Relaxed structures from a DFT study of Ag on Ta's site in Ta2O5 (C2/c)

They can include metastable forms and reference structures, such as a clean host or a free molecule. Learned potentials proposed many of the starting structures, and made any amorphous part.

A periodic cell (50 O and 20 Ta atoms), relaxed in r2SCAN:
70
Lattice="6.4114 -7.3006 0.0282 -7.7548 -2.4335 5.341 -5.068 -7.3006 -5.3974" pbc="T T T"
Ta -0.77 -13.406 -4.118
O -5.404 -6.809 -4.056
Ta -3.628 -10.969 -3.965
Ta -3.628 -6.102 -3.965
O -1.787 -14.947 -3.381
O -1.787 -10.08 -3.381
O 2.114 -11.903 -2.815
O -4.297 -9.47 -2.843
O -0.771 -12.432 -2.554
O -7.182 -9.999 -2.582
O -0.771 -7.565 -2.554
O -3.281 -11.822 -2.017
O 3.131 -9.388 -1.988
O -3.281 -6.955 -2.017
Ta -7.851 -8.5 -1.46
O -6.075 -12.659 -1.369
Ta -1.44 -10.933 -1.432
O -6.075 -7.792 -1.37
Ta -1.44 -6.066 -1.432
Ta -4.298 -13.363 -1.28
Ta 2.113 -10.929 -1.251
O 0.336 -10.225 -1.34
Ta -4.298 -8.496 -1.28
Ta 2.113 -6.062 -1.252
O 0.336 -5.359 -1.341
O -2.456 -14.254 -0.698
O -8.868 -11.82 -0.726
O -2.456 -9.386 -0.698
O 3.956 -6.953 -0.67
O -2.456 -4.519 -0.698
O -4.965 -14.87 -0.163
O -4.965 -10.003 -0.164
O -4.965 -5.136 -0.163
O 1.447 -7.569 -0.135
O 1.446 -2.702 -0.135
O -7.858 -14.332 0.107
O -1.447 -11.899 0.135
O -7.858 -9.465 0.107
O -1.447 -7.031 0.135
O -1.447 -2.165 0.135
O -10.367 -10.082 0.642
O -3.955 -12.515 0.67
O -3.956 -7.648 0.67
O 2.456 -5.215 0.698
O -3.955 -2.781 0.67
Ta -8.525 -10.973 1.223
Ta -8.525 -6.106 1.223
O -6.747 -11.676 1.313
O -0.336 -9.243 1.341
Ta -2.113 -8.539 1.252
O -6.747 -6.809 1.312
O -0.336 -4.376 1.341
Ta -2.113 -3.672 1.252
Ta -4.971 -10.969 1.404
Ta 1.44 -8.535 1.432
Ta -4.971 -6.101 1.404
O -3.131 -10.079 1.988
O -9.542 -7.646 1.96
O -3.131 -5.212 1.989
O -5.641 -9.47 2.526
O -5.641 -4.603 2.526
O 0.77 -7.036 2.554
O -2.114 -7.565 2.815
O -8.526 -5.131 2.787
O -4.624 -6.955 3.352
O -4.624 -2.088 3.353
Ta -2.783 -10.933 3.937
Ta -2.783 -6.066 3.937
O -1.007 -10.225 4.028
Ta -5.642 -3.629 4.09

A periodic cell (1 Ag, 50 O and 19 Ta atoms, charge -4), relaxed in r2SCAN:
70
Lattice="6.4114 -7.3006 0.0282 -7.7548 -2.4335 5.341 -5.068 -7.3006 -5.3974" pbc="T T T"
Ta -0.71 -13.451 -4.135
O -5.668 -7.133 -4.085
Ta -3.633 -11.009 -3.935
Ag -3.678 -6.164 -3.945
O -1.757 -10.098 -3.415
O -1.838 -14.945 -3.338
O 2.026 -11.657 -2.854
O -4.274 -9.444 -2.854
O -7.157 -9.979 -2.577
O -0.71 -12.459 -2.518
O -0.788 -7.582 -2.545
O -3.244 -11.775 -2.069
O 3.153 -9.334 -1.971
O -3.264 -6.982 -1.754
Ta -1.436 -10.992 -1.474
Ta -7.855 -8.482 -1.464
Ta -1.516 -6.071 -1.463
O -6.091 -12.555 -1.41
Ta 2.087 -10.917 -1.275
O 0.3 -10.176 -1.31
Ta -4.293 -8.507 -1.269
O -6.079 -7.792 -1.324
O 0.32 -5.394 -1.287
Ta -4.385 -13.484 -1.223
Ta 2.084 -6.047 -1.243
O -8.811 -11.868 -0.786
O -2.451 -14.248 -0.672
O -2.451 -9.398 -0.682
O 3.93 -6.936 -0.691
O -2.47 -4.504 -0.68
O -5.106 -14.923 -0.536
O 1.466 -7.615 -0.176
O -4.959 -5.131 -0.158
O -4.946 -10.014 -0.136
O 1.442 -2.736 -0.143
O -7.826 -14.341 0.115
O -1.419 -11.869 0.141
O -7.81 -9.456 0.099
O -1.442 -2.192 0.1
O -1.395 -7.021 0.174
O -10.228 -10.252 0.53
O -3.963 -12.536 0.666
O -3.963 -7.662 0.726
O 2.402 -5.215 0.655
O -3.935 -2.743 0.74
Ta -8.561 -10.957 1.206
Ta -2.095 -8.531 1.208
Ta -8.536 -6.091 1.234
O -6.734 -11.668 1.272
O -6.733 -6.783 1.312
O -0.356 -4.343 1.337
Ta -2.15 -3.649 1.251
Ta -4.985 -10.984 1.437
O -0.332 -9.254 1.38
Ta -4.97 -6.084 1.423
Ta 1.428 -8.475 1.462
O -3.127 -10.063 1.995
O -3.098 -5.224 1.976
O -9.332 -7.556 2.101
O 0.791 -6.923 2.427
O -5.664 -9.462 2.513
O -5.591 -4.608 2.539
O -2.118 -7.581 2.801
O -8.498 -5.052 2.771
O -4.625 -6.965 3.354
O -4.619 -2.078 3.357
Ta -2.771 -10.896 3.942
Ta -2.728 -6.085 3.94
O -0.991 -10.219 4.011
Ta -5.637 -3.623 4.156

A periodic cell (1 Ag, 50 O and 19 Ta atoms, charge -2), relaxed in r2SCAN:
70
Lattice="6.4114 -7.3006 0.0282 -7.7548 -2.4335 5.341 -5.068 -7.3006 -5.3974" pbc="T T T"
Ta -0.707 -13.466 -4.134
O -5.629 -7.088 -4.075
Ta -3.631 -11.009 -3.962
Ag -3.533 -6.139 -3.887
O -1.853 -14.954 -3.354
O -1.789 -10.087 -3.405
O 2.12 -11.86 -2.867
O -4.3 -9.479 -2.847
O -7.165 -9.983 -2.593
O -0.767 -7.565 -2.555
O -0.735 -12.454 -2.532
O -3.278 -11.848 -2.023
O 3.152 -9.374 -2.001
O -3.269 -6.938 -2.004
Ta -1.431 -10.984 -1.487
Ta -7.849 -8.486 -1.469
Ta -1.411 -6.023 -1.458
O -6.075 -12.645 -1.357
O 0.341 -10.219 -1.391
Ta 2.115 -10.935 -1.304
Ta -4.287 -8.5 -1.302
O -6.072 -7.802 -1.346
O 0.363 -5.346 -1.281
Ta -4.334 -13.467 -1.205
Ta 2.128 -6.055 -1.248
O -2.414 -14.233 -0.674
O -8.853 -11.84 -0.732
O -2.457 -9.378 -0.718
O 3.928 -6.945 -0.693
O -2.455 -4.516 -0.696
O -4.971 -14.934 -0.235
O -4.957 -9.994 -0.164
O 1.445 -7.586 -0.153
O -4.951 -5.118 -0.177
O 1.429 -2.714 -0.134
O -7.836 -14.352 0.1
O -1.394 -11.826 0.14
O -7.833 -9.464 0.096
O -1.435 -7.025 0.121
O -1.445 -2.185 0.098
O -10.306 -10.151 0.588
O -3.945 -7.626 0.649
O -3.934 -12.51 0.679
O 2.406 -5.212 0.661
O -3.954 -2.776 0.658
Ta -8.54 -10.957 1.215
Ta -2.1 -8.531 1.209
Ta -8.481 -6.053 1.227
Ta -2.122 -3.653 1.239
O -6.739 -11.665 1.291
O -0.337 -9.246 1.34
O -6.699 -6.77 1.3
O -0.354 -4.372 1.338
Ta -4.971 -10.96 1.405
Ta 1.442 -8.517 1.437
Ta -4.943 -6.069 1.402
O -3.142 -10.047 1.982
O -3.107 -5.201 1.989
O -9.259 -7.523 2.101
O -5.658 -9.465 2.516
O 0.741 -7.039 2.547
O -5.607 -4.593 2.54
O -2.111 -7.555 2.786
O -8.459 -5.022 2.771
O -4.611 -6.96 3.338
O -4.613 -2.098 3.351
Ta -2.762 -10.903 3.933
Ta -2.762 -6.075 3.943
O -0.996 -10.18 4.018
Ta -5.656 -3.611 4.128

A periodic cell (1 Ag, 50 O and 19 Ta atoms, charge -2, atomic moments summing to 1.9 μB), relaxed in r2SCAN:
70
Lattice="6.4114 -7.3006 0.0282 -7.7548 -2.4335 5.341 -5.068 -7.3006 -5.3974" pbc="T T T"
Ta -0.694 -13.436 -4.129
O -5.474 -6.94 -4.077
Ta -3.629 -11.004 -3.951
Ag -3.571 -6.103 -3.883
O -1.788 -14.951 -3.379
O -1.784 -10.085 -3.394
O 2.038 -11.805 -2.826
O -4.295 -9.465 -2.85
O -7.17 -9.993 -2.584
O -0.784 -7.56 -2.555
O -0.743 -12.441 -2.546
O -3.275 -11.816 -2.03
O 3.135 -9.366 -1.984
O -3.272 -6.959 -1.875
Ta -1.461 -10.973 -1.465
Ta -7.854 -8.493 -1.465
O -6.092 -12.6 -1.399
O -6.079 -7.79 -1.356
Ta -1.461 -6.054 -1.429
Ta 2.083 -10.918 -1.262
O 0.306 -10.204 -1.333
Ta -4.302 -8.505 -1.282
O 0.335 -5.366 -1.324
Ta -4.364 -13.455 -1.228
Ta 2.111 -6.056 -1.241
O -2.437 -14.249 -0.687
O -8.847 -11.84 -0.748
O -2.46 -9.393 -0.69
O 3.95 -6.948 -0.678
O -2.463 -4.508 -0.689
O -5.03 -14.907 -0.334
O 1.454 -7.592 -0.163
O -4.97 -5.125 -0.153
O -4.967 -10.001 -0.148
O 1.435 -2.725 -0.135
O -7.842 -14.334 0.106
O -1.432 -11.879 0.143
O -7.823 -9.461 0.1
O -1.442 -2.17 0.124
O -1.425 -7.027 0.151
O -10.294 -10.179 0.567
O -3.961 -12.522 0.668
O -3.956 -7.648 0.689
O 2.435 -5.213 0.672
O -3.949 -2.769 0.687
Ta -8.557 -10.956 1.216
Ta -2.111 -8.544 1.234
Ta -8.523 -6.091 1.214
Ta -2.128 -3.664 1.249
O -6.748 -11.672 1.293
O -6.743 -6.802 1.315
O -0.349 -4.37 1.33
Ta -4.989 -10.976 1.415
O -0.332 -9.239 1.353
Ta 1.441 -8.504 1.446
Ta -4.974 -6.091 1.416
O -3.13 -10.077 1.991
O -9.446 -7.594 2.027
O -3.117 -5.217 1.983
O -5.645 -9.465 2.522
O 0.785 -6.987 2.491
O -5.616 -4.612 2.543
O -2.111 -7.569 2.805
O -8.512 -5.105 2.781
O -4.62 -6.964 3.348
O -4.62 -2.086 3.344
Ta -2.784 -10.926 3.933
Ta -2.766 -6.065 3.935
O -1.009 -10.219 4.001
Ta -5.657 -3.618 4.13

A periodic cell (1 Ag, 50 O and 19 Ta atoms), relaxed in r2SCAN:
70
Lattice="6.4114 -7.3006 0.0282 -7.7548 -2.4335 5.341 -5.068 -7.3006 -5.3974" pbc="T T T"
Ta -0.668 -13.422 -4.122
O -5.349 -6.859 -4.073
Ta -3.619 -11 -3.964
Ag -3.528 -6.063 -3.853
O -1.764 -14.943 -3.396
O -1.789 -10.083 -3.375
O 2.071 -11.853 -2.865
O -4.296 -9.485 -2.842
O -0.751 -12.438 -2.553
O -7.175 -10 -2.589
O -0.788 -7.552 -2.547
O -3.281 -11.855 -2.008
O 3.122 -9.384 -1.991
O -3.294 -6.918 -1.979
Ta -1.462 -10.947 -1.463
Ta -7.859 -8.5 -1.468
O -6.089 -12.638 -1.376
O 0.324 -10.237 -1.354
O -6.082 -7.795 -1.38
Ta -1.419 -6.05 -1.407
Ta -4.317 -8.519 -1.283
O 0.349 -5.347 -1.335
Ta -4.34 -13.428 -1.214
Ta 2.099 -10.936 -1.25
Ta 2.133 -6.056 -1.234
O -2.441 -14.254 -0.686
O -8.88 -11.814 -0.717
O -2.459 -9.382 -0.704
O 3.966 -6.95 -0.666
O -2.461 -4.516 -0.701
O -5.017 -14.955 -0.254
O -4.975 -10.002 -0.157
O -4.978 -5.137 -0.166
O 1.446 -7.565 -0.14
O 1.445 -2.708 -0.129
O -7.843 -14.326 0.109
O -7.845 -9.457 0.106
O -1.444 -7.03 0.14
O -1.443 -2.165 0.136
O -1.442 -11.872 0.152
O -10.37 -10.111 0.617
O -3.96 -2.787 0.64
O -3.973 -12.532 0.675
O -3.952 -7.635 0.652
O 2.475 -5.213 0.691
Ta -8.55 -10.946 1.224
Ta -8.505 -6.072 1.189
Ta -2.106 -3.673 1.25
O -6.764 -11.664 1.312
O -0.334 -9.226 1.337
Ta -2.121 -8.549 1.253
O -6.747 -6.813 1.314
O -0.337 -4.388 1.326
Ta -4.994 -10.971 1.416
Ta 1.445 -8.518 1.438
Ta -4.974 -6.093 1.413
O -3.134 -10.086 1.981
O -9.516 -7.632 1.978
O -3.134 -5.205 1.988
O -5.634 -9.465 2.533
O -5.64 -4.602 2.534
O 0.769 -7.047 2.562
O -2.124 -7.555 2.806
O -8.534 -5.145 2.788
O -4.621 -6.952 3.346
O -4.613 -2.098 3.333
Ta -2.796 -10.943 3.932
Ta -2.786 -6.051 3.938
O -1.026 -10.224 3.984
Ta -5.673 -3.608 4.103

A periodic cell (1 Ag, 50 O and 19 Ta atoms, atomic moments summing to 1.8 μB), relaxed in r2SCAN:
70
Lattice="6.4114 -7.3006 0.0282 -7.7548 -2.4335 5.341 -5.068 -7.3006 -5.3974" pbc="T T T"
Ta -0.681 -13.427 -4.117
O -5.376 -6.856 -4.077
Ta -3.611 -10.949 -4
Ag -3.543 -6.082 -3.843
O -1.764 -14.944 -3.382
O -1.78 -10.07 -3.381
O 2.067 -11.869 -2.841
O -4.283 -9.455 -2.849
O -0.756 -12.418 -2.558
O -7.182 -10.011 -2.566
O -0.786 -7.561 -2.542
O -3.263 -11.779 -2.045
O 3.129 -9.395 -1.987
O -3.262 -6.967 -1.822
Ta -1.41 -10.912 -1.459
Ta -7.841 -8.512 -1.485
O -6.077 -12.679 -1.36
O -6.087 -7.782 -1.365
Ta -1.446 -6.091 -1.384
Ta -4.269 -13.271 -1.339
O 0.353 -10.211 -1.32
Ta -4.307 -8.514 -1.268
O 0.336 -5.358 -1.334
Ta 2.12 -10.954 -1.243
Ta 2.106 -6.055 -1.228
O -2.569 -14.305 -0.689
O -8.874 -11.816 -0.725
O -2.449 -9.393 -0.682
O 3.964 -6.95 -0.658
O -2.45 -4.515 -0.682
O -4.959 -15.014 -0.44
O -4.97 -10.018 -0.153
O -4.968 -5.145 -0.157
O 1.43 -2.696 -0.168
O 1.454 -7.573 -0.147
O -7.816 -14.334 0.112
O -1.475 -11.923 0.097
O -7.845 -9.445 0.104
O -1.442 -2.167 0.142
O -1.415 -7.027 0.192
O -4.002 -12.554 0.65
O -10.359 -10.119 0.594
O -3.96 -7.662 0.71
O 2.47 -5.188 0.682
O -3.95 -2.782 0.66
Ta -8.552 -10.93 1.212
Ta -8.544 -6.089 1.205
O -6.77 -11.661 1.31
Ta -2.128 -8.551 1.271
O -6.769 -6.805 1.299
O -0.327 -4.364 1.35
Ta -2.108 -3.684 1.25
Ta -5.001 -10.973 1.423
O -0.331 -9.234 1.353
Ta 1.438 -8.526 1.433
Ta -4.991 -6.104 1.419
O -3.135 -10.099 1.99
O -9.525 -7.644 1.993
O -3.123 -5.214 1.99
O -5.635 -9.467 2.538
O 0.797 -6.982 2.502
O -5.632 -4.603 2.529
O -2.121 -7.574 2.834
O -8.538 -5.141 2.778
O -4.626 -2.081 3.32
O -4.623 -6.949 3.361
Ta -2.807 -10.939 3.941
Ta -2.811 -6.067 3.943
O -1.033 -10.227 3.978
Ta -5.675 -3.59 4.088

A periodic cell (1 Ag, 50 O and 19 Ta atoms, charge +2), relaxed in r2SCAN:
70
Lattice="6.4114 -7.3006 0.0282 -7.7548 -2.4335 5.341 -5.068 -7.3006 -5.3974" pbc="T T T"
Ta -1.011 -13.395 -4.404
Ta -3.637 -10.865 -3.892
Ag -3.545 -6.21 -3.945
O -1.719 -14.938 -3.413
O -1.754 -10.11 -3.391
O 1.702 -12.053 -3.016
O -4.304 -9.41 -2.862
O 0.616 -13.043 -2.71
O -0.726 -12.465 -2.592
O -7.166 -10.023 -2.62
O -0.771 -7.589 -2.545
O -3.146 -11.859 -2.055
O 3.13 -9.508 -2.084
O -3.31 -6.939 -2.033
Ta -7.866 -8.574 -1.49
Ta -1.447 -6.068 -1.473
O -6.046 -12.66 -1.356
Ta -1.526 -10.857 -1.372
O 0.35 -10.304 -1.426
O -6.099 -7.811 -1.397
Ta 2.049 -6.09 -1.387
O 0.331 -5.354 -1.324
Ta -4.322 -13.518 -1.176
Ta -4.35 -8.46 -1.228
Ta 2.107 -10.867 -1.087
O -2.407 -14.277 -0.691
O -8.857 -11.859 -0.725
O -2.455 -9.346 -0.69
O 3.973 -6.983 -0.72
O -2.488 -4.528 -0.703
O -4.993 -15.009 -0.298
O -4.944 -10.038 -0.22
O 1.495 -7.567 -0.177
O -4.955 -5.178 -0.203
O 1.459 -2.741 -0.147
O -7.743 -14.423 0.101
O -1.392 -11.862 0.139
O -7.817 -9.487 0.098
O -1.469 -7.016 0.139
O -1.471 -2.179 0.098
O -3.924 -12.566 0.631
O -10.301 -10.166 0.583
O -3.955 -7.654 0.646
O -3.999 -2.784 0.618
O 2.458 -5.223 0.669
Ta -8.494 -10.981 1.222
Ta -8.439 -6.167 1.176
Ta -2.037 -3.706 1.218
O -6.725 -11.722 1.264
Ta -4.957 -11.024 1.346
O -0.335 -9.235 1.311
Ta -2.109 -8.503 1.26
O -6.673 -6.852 1.313
Ta 1.394 -8.464 1.446
Ta -4.939 -6.07 1.429
O -0.296 -4.401 1.365
O -3.146 -10.082 1.974
O -3.093 -5.225 2
O -9.36 -7.524 2.095
O -5.681 -9.519 2.435
O 0.808 -6.986 2.498
O -5.615 -4.591 2.512
O -8.407 -5.097 2.738
O -2.092 -7.569 2.835
O -4.605 -6.993 3.344
O -4.615 -2.091 3.301
Ta -2.718 -11.025 3.827
Ta -2.734 -6.051 3.933
O -1.012 -10.223 4.09
Ta -5.645 -3.633 4.109

A periodic cell (1 Ag, 50 O and 19 Ta atoms, charge +2, atomic moments summing to 1.8 μB), relaxed in r2SCAN:
70
Lattice="6.4114 -7.3006 0.0282 -7.7548 -2.4335 5.341 -5.068 -7.3006 -5.3974" pbc="T T T"
O 0.987 -14.088 -4.452
Ta -1.066 -13.252 -4.133
Ta -3.677 -10.767 -3.974
Ag -3.39 -6.2 -3.696
O -1.769 -14.915 -3.374
O -1.764 -10.066 -3.372
O -4.281 -9.309 -2.885
O 2.132 -11.973 -2.827
O -7.168 -9.981 -2.551
O -0.769 -12.426 -2.535
O -0.739 -7.564 -2.514
O -3.274 -11.723 -2.083
O 3.158 -9.409 -2.023
O -3.193 -6.956 -1.779
Ta -7.834 -8.508 -1.465
Ta -4.143 -13.187 -1.356
Ta -1.346 -10.828 -1.441
O -6.064 -7.748 -1.394
O -6.011 -12.799 -1.267
O 0.428 -10.215 -1.342
Ta -1.345 -6.066 -1.34
Ta 2.139 -6.097 -1.341
O 0.398 -5.319 -1.302
Ta 2.19 -10.994 -1.245
Ta -4.322 -8.494 -1.186
O -2.605 -14.315 -0.656
O -8.848 -11.793 -0.738
O -2.416 -9.371 -0.689
O 3.936 -6.929 -0.7
O -2.402 -4.495 -0.665
O -4.931 -10.063 -0.205
O -4.922 -5.151 -0.162
O 1.436 -2.685 -0.215
O 1.462 -7.538 -0.132
O -6.128 -15.751 0.056
O -7.931 -14.272 0.14
O -1.482 -11.904 0.063
O -7.807 -9.429 0.122
O -1.427 -2.118 0.145
O -1.39 -7.015 0.234
O -4.004 -12.626 0.644
O -10.303 -10.14 0.626
O -3.939 -7.67 0.695
O 2.373 -5.17 0.727
O -3.931 -2.769 0.663
Ta -8.498 -10.925 1.235
Ta -8.48 -6.081 1.215
O -6.734 -11.699 1.296
O -0.318 -9.263 1.321
Ta -2.097 -8.549 1.286
O -6.712 -6.797 1.282
Ta -2.106 -3.639 1.257
Ta -4.968 -11.026 1.398
Ta 1.431 -8.531 1.418
Ta -4.95 -6.09 1.428
O -0.32 -4.311 1.394
O -3.144 -10.097 1.963
O -3.079 -5.202 2.01
O -9.357 -7.604 2.076
O -5.67 -9.488 2.449
O -5.595 -4.572 2.483
O 0.78 -7.071 2.626
O -8.493 -5.105 2.771
O -2.116 -7.593 2.862
O -4.611 -6.953 3.349
O -4.599 -2.065 3.341
Ta -2.793 -10.94 3.913
O -0.989 -10.256 3.925
Ta -2.763 -6.042 3.928
Ta -5.605 -3.605 4.05

A periodic cell (1 Ag, 50 O and 19 Ta atoms, charge +4), relaxed in r2SCAN:
70
Lattice="6.4114 -7.3006 0.0282 -7.7548 -2.4335 5.341 -5.068 -7.3006 -5.3974" pbc="T T T"
O 1.124 -13.901 -4.471
Ta -1.028 -13.423 -4.042
Ta -3.645 -10.813 -3.97
Ag -3.414 -6.12 -3.73
O -1.786 -14.969 -3.325
O -1.76 -10.084 -3.349
O -4.273 -9.345 -2.896
O 2.129 -11.909 -2.843
O -0.743 -12.436 -2.542
O -7.171 -10.023 -2.538
O -0.77 -7.568 -2.485
O -3.265 -11.771 -2.085
O 3.167 -9.391 -1.993
O -3.261 -6.931 -1.759
Ta -4.162 -13.22 -1.355
Ta -1.353 -10.838 -1.431
Ta -7.857 -8.569 -1.418
O -6.097 -7.779 -1.416
O -6.035 -12.791 -1.295
O 0.413 -10.209 -1.326
Ta -1.33 -6.055 -1.337
Ta 2.166 -6.092 -1.3
O 0.416 -5.322 -1.291
Ta 2.182 -10.966 -1.227
Ta -4.36 -8.532 -1.209
O -8.826 -11.882 -0.679
O -2.437 -9.389 -0.689
O 3.996 -6.915 -0.653
O -2.403 -4.489 -0.659
O -2.642 -14.363 -0.639
O -4.957 -10.071 -0.183
O -4.954 -5.135 -0.157
O 1.439 -2.689 -0.195
O -6.464 -15.3 -0.073
O 1.504 -7.513 -0.078
O -7.545 -14.44 0.135
O -1.501 -11.94 0.069
O -7.786 -9.47 0.166
O -1.395 -7.029 0.218
O -1.374 -2.064 0.158
O -4.029 -12.635 0.648
O -10.297 -10.084 0.601
O -3.959 -7.652 0.656
O 2.562 -5.136 0.713
O -3.917 -2.764 0.657
Ta -8.532 -6.082 1.201
Ta -2.034 -3.541 1.194
O -6.752 -11.712 1.341
Ta -8.51 -10.94 1.271
O -0.346 -9.306 1.3
Ta -2.108 -8.553 1.263
O -6.772 -6.838 1.266
Ta -4.996 -11.031 1.418
Ta 1.385 -8.572 1.436
Ta -5.042 -6.106 1.397
O -0.296 -4.334 1.371
O -3.146 -10.095 1.977
O -3.056 -5.184 1.965
O -9.452 -7.657 2.074
O -5.652 -9.487 2.494
O -5.587 -4.609 2.513
O 0.767 -7.102 2.628
O -2.109 -7.59 2.836
O -8.507 -5.13 2.776
O -4.559 -6.95 3.346
O -4.596 -2.108 3.334
Ta -2.771 -5.914 3.686
Ta -2.772 -10.908 3.875
O -0.984 -10.213 3.925
Ta -5.645 -3.61 4.081

A periodic cell (1 Ag, 50 O and 19 Ta atoms, charge -3, atomic moments summing to 1 μB), relaxed in r2SCAN:
70
Lattice="6.4114 -7.3006 0.0282 -7.7548 -2.4335 5.341 -5.068 -7.3006 -5.3974" pbc="T T T"
Ta -0.71 -13.458 -4.137
O -5.647 -7.111 -4.083
Ta -3.626 -11.007 -3.95
Ag -3.6 -6.157 -3.921
O -1.77 -10.091 -3.413
O -1.845 -14.947 -3.35
O -4.284 -9.463 -2.851
O 2.076 -11.787 -2.84
O -7.158 -9.976 -2.591
O -0.772 -7.572 -2.557
O -0.718 -12.453 -2.531
O -3.254 -11.81 -2.047
O 3.157 -9.356 -1.992
O -3.259 -6.961 -1.886
Ta -1.431 -10.984 -1.482
Ta -7.844 -8.481 -1.468
Ta -1.461 -6.047 -1.46
O -6.081 -12.601 -1.393
O 0.324 -10.191 -1.359
Ta 2.103 -10.919 -1.292
Ta -4.28 -8.493 -1.291
O -6.069 -7.793 -1.34
O 0.343 -5.374 -1.286
Ta -4.356 -13.469 -1.226
Ta 2.109 -6.054 -1.249
O -8.825 -11.858 -0.761
O -2.419 -14.234 -0.679
O -2.45 -9.387 -0.702
O 3.93 -6.943 -0.694
O -2.459 -4.511 -0.686
O -5.006 -14.896 -0.345
O -4.949 -9.996 -0.152
O 1.458 -7.601 -0.164
O -4.953 -5.115 -0.162
O 1.437 -2.726 -0.139
O -7.822 -14.353 0.102
O -1.394 -11.843 0.138
O -7.814 -9.461 0.093
O -1.412 -7.023 0.146
O -1.44 -2.19 0.095
O -10.255 -10.211 0.551
O -3.936 -12.51 0.666
O -3.949 -7.641 0.684
O 2.409 -5.213 0.657
O -3.941 -2.761 0.7
Ta -8.545 -10.958 1.205
Ta -2.094 -8.531 1.208
Ta -8.504 -6.069 1.223
Ta -2.129 -3.654 1.243
O -6.729 -11.671 1.276
O -6.712 -6.775 1.302
O -0.35 -4.359 1.337
Ta -4.973 -10.968 1.411
O -0.332 -9.254 1.355
Ta 1.44 -8.503 1.446
Ta -4.952 -6.075 1.41
O -3.132 -10.052 1.989
O -3.098 -5.214 1.981
O -9.291 -7.533 2.101
O -5.66 -9.464 2.513
O 0.762 -6.988 2.485
O -5.594 -4.606 2.544
O -2.104 -7.571 2.794
O -8.47 -5.031 2.765
O -4.613 -6.966 3.345
O -4.614 -2.088 3.354
Ta -2.762 -10.902 3.934
Ta -2.745 -6.082 3.937
O -0.988 -10.195 4.018
Ta -5.642 -3.616 4.142

A periodic cell (1 Ag, 50 O and 19 Ta atoms, charge -1, atomic moments summing to 0.9 μB), relaxed in r2SCAN:
70
Lattice="6.4114 -7.3006 0.0282 -7.7548 -2.4335 5.341 -5.068 -7.3006 -5.3974" pbc="T T T"
Ta -0.689 -13.438 -4.128
O -5.466 -6.951 -4.075
Ta -3.623 -11.004 -3.964
Ag -3.526 -6.104 -3.868
O -1.791 -14.949 -3.384
O -1.788 -10.082 -3.392
O 2.092 -11.857 -2.86
O -4.297 -9.481 -2.847
O -0.743 -12.441 -2.551
O -7.165 -9.991 -2.595
O -0.768 -7.556 -2.554
O -3.279 -11.851 -2.015
O 3.144 -9.378 -1.999
O -3.275 -6.931 -1.995
Ta -1.45 -10.964 -1.473
Ta -7.849 -8.498 -1.469
O -6.076 -12.641 -1.368
O 0.332 -10.227 -1.371
O -6.073 -7.796 -1.366
Ta -1.408 -6.033 -1.436
Ta 2.107 -10.932 -1.279
Ta -4.3 -8.51 -1.293
O 0.361 -5.341 -1.317
Ta -4.332 -13.453 -1.206
Ta 2.137 -6.055 -1.244
O -2.423 -14.249 -0.68
O -8.861 -11.827 -0.726
O -2.455 -9.381 -0.712
O 3.954 -6.947 -0.681
O -2.451 -4.512 -0.7
O -4.995 -14.942 -0.237
O -4.963 -9.997 -0.162
O 1.45 -7.573 -0.15
O -4.96 -5.124 -0.17
O 1.439 -2.712 -0.134
O -7.84 -14.338 0.101
O -1.416 -11.858 0.14
O -7.827 -9.466 0.097
O -1.44 -7.028 0.123
O -1.437 -2.166 0.119
O -10.325 -10.128 0.596
O -3.944 -7.63 0.647
O -3.952 -2.779 0.646
O -3.945 -12.52 0.676
O 2.446 -5.21 0.673
Ta -8.539 -10.955 1.22
Ta -2.105 -8.538 1.229
Ta -8.488 -6.069 1.211
Ta -2.111 -3.662 1.24
O -6.745 -11.667 1.301
O -0.329 -9.232 1.335
O -6.719 -6.795 1.308
O -0.342 -4.38 1.326
Ta -4.977 -10.966 1.408
Ta 1.45 -8.516 1.435
Ta -4.954 -6.081 1.405
O -3.131 -10.067 1.98
O -9.393 -7.578 2.034
O -3.114 -5.203 1.988
O -5.639 -9.466 2.522
O -5.619 -4.599 2.535
O 0.77 -7.04 2.551
O -2.11 -7.554 2.794
O -8.488 -5.088 2.78
O -4.61 -6.957 3.338
O -4.607 -2.098 3.337
Ta -2.773 -10.922 3.928
Ta -2.768 -6.06 3.937
O -1.004 -10.201 3.997
Ta -5.658 -3.613 4.114

A periodic cell (1 Ag, 50 O and 19 Ta atoms, charge +1, atomic moments summing to 0.8 μB), relaxed in r2SCAN:
70
Lattice="6.4114 -7.3006 0.0282 -7.7548 -2.4335 5.341 -5.068 -7.3006 -5.3974" pbc="T T T"
Ta -0.688 -13.425 -4.113
O -5.363 -6.872 -4.054
Ta -3.621 -10.965 -4.005
Ag -3.535 -6.098 -3.808
O -1.775 -14.939 -3.375
O -1.792 -10.08 -3.377
O 2.069 -11.856 -2.862
O -4.302 -9.475 -2.851
O -0.764 -12.42 -2.555
O -7.179 -10.016 -2.572
O -0.792 -7.557 -2.544
O -3.282 -11.808 -2.042
O 3.127 -9.391 -1.992
O -3.301 -6.917 -1.964
Ta -1.412 -10.903 -1.47
Ta -7.854 -8.533 -1.483
O -6.099 -7.789 -1.373
Ta -1.4 -6.058 -1.403
Ta -4.27 -13.272 -1.301
O -6.078 -12.688 -1.344
O 0.348 -10.209 -1.338
Ta -4.337 -8.537 -1.275
O 0.353 -5.337 -1.333
Ta 2.119 -10.943 -1.236
Ta 2.128 -6.059 -1.228
O -2.573 -14.313 -0.667
O -8.887 -11.825 -0.714
O -2.467 -9.38 -0.713
O 3.962 -6.952 -0.655
O -2.456 -4.518 -0.694
O -4.974 -15.033 -0.272
O -4.986 -10.019 -0.164
O -4.98 -5.136 -0.168
O 1.423 -2.7 -0.165
O 1.44 -7.548 -0.121
O -7.803 -14.352 0.107
O -1.476 -11.91 0.098
O -7.858 -9.459 0.107
O -1.447 -7.033 0.144
O -1.446 -2.166 0.14
O -10.381 -10.124 0.618
O -3.959 -7.641 0.645
O -3.959 -2.781 0.648
O -4.001 -12.55 0.662
O 2.482 -5.189 0.685
Ta -8.543 -10.944 1.219
Ta -8.52 -6.07 1.198
Ta -2.106 -3.686 1.246
O -6.768 -11.67 1.317
O -0.342 -9.235 1.331
Ta -2.128 -8.552 1.255
O -6.762 -6.809 1.296
O -0.335 -4.384 1.337
Ta -5.002 -10.968 1.426
Ta 1.43 -8.529 1.439
Ta -4.987 -6.097 1.407
O -3.144 -10.089 1.978
O -9.523 -7.641 1.99
O -3.132 -5.21 1.99
O -5.643 -9.469 2.539
O -5.648 -4.603 2.518
O 0.76 -7.048 2.586
O -2.123 -7.561 2.809
O -8.536 -5.141 2.783
O -4.62 -6.955 3.346
O -4.626 -2.099 3.326
Ta -2.803 -10.941 3.938
Ta -2.811 -6.07 3.94
O -1.033 -10.218 3.979
Ta -5.682 -3.608 4.08
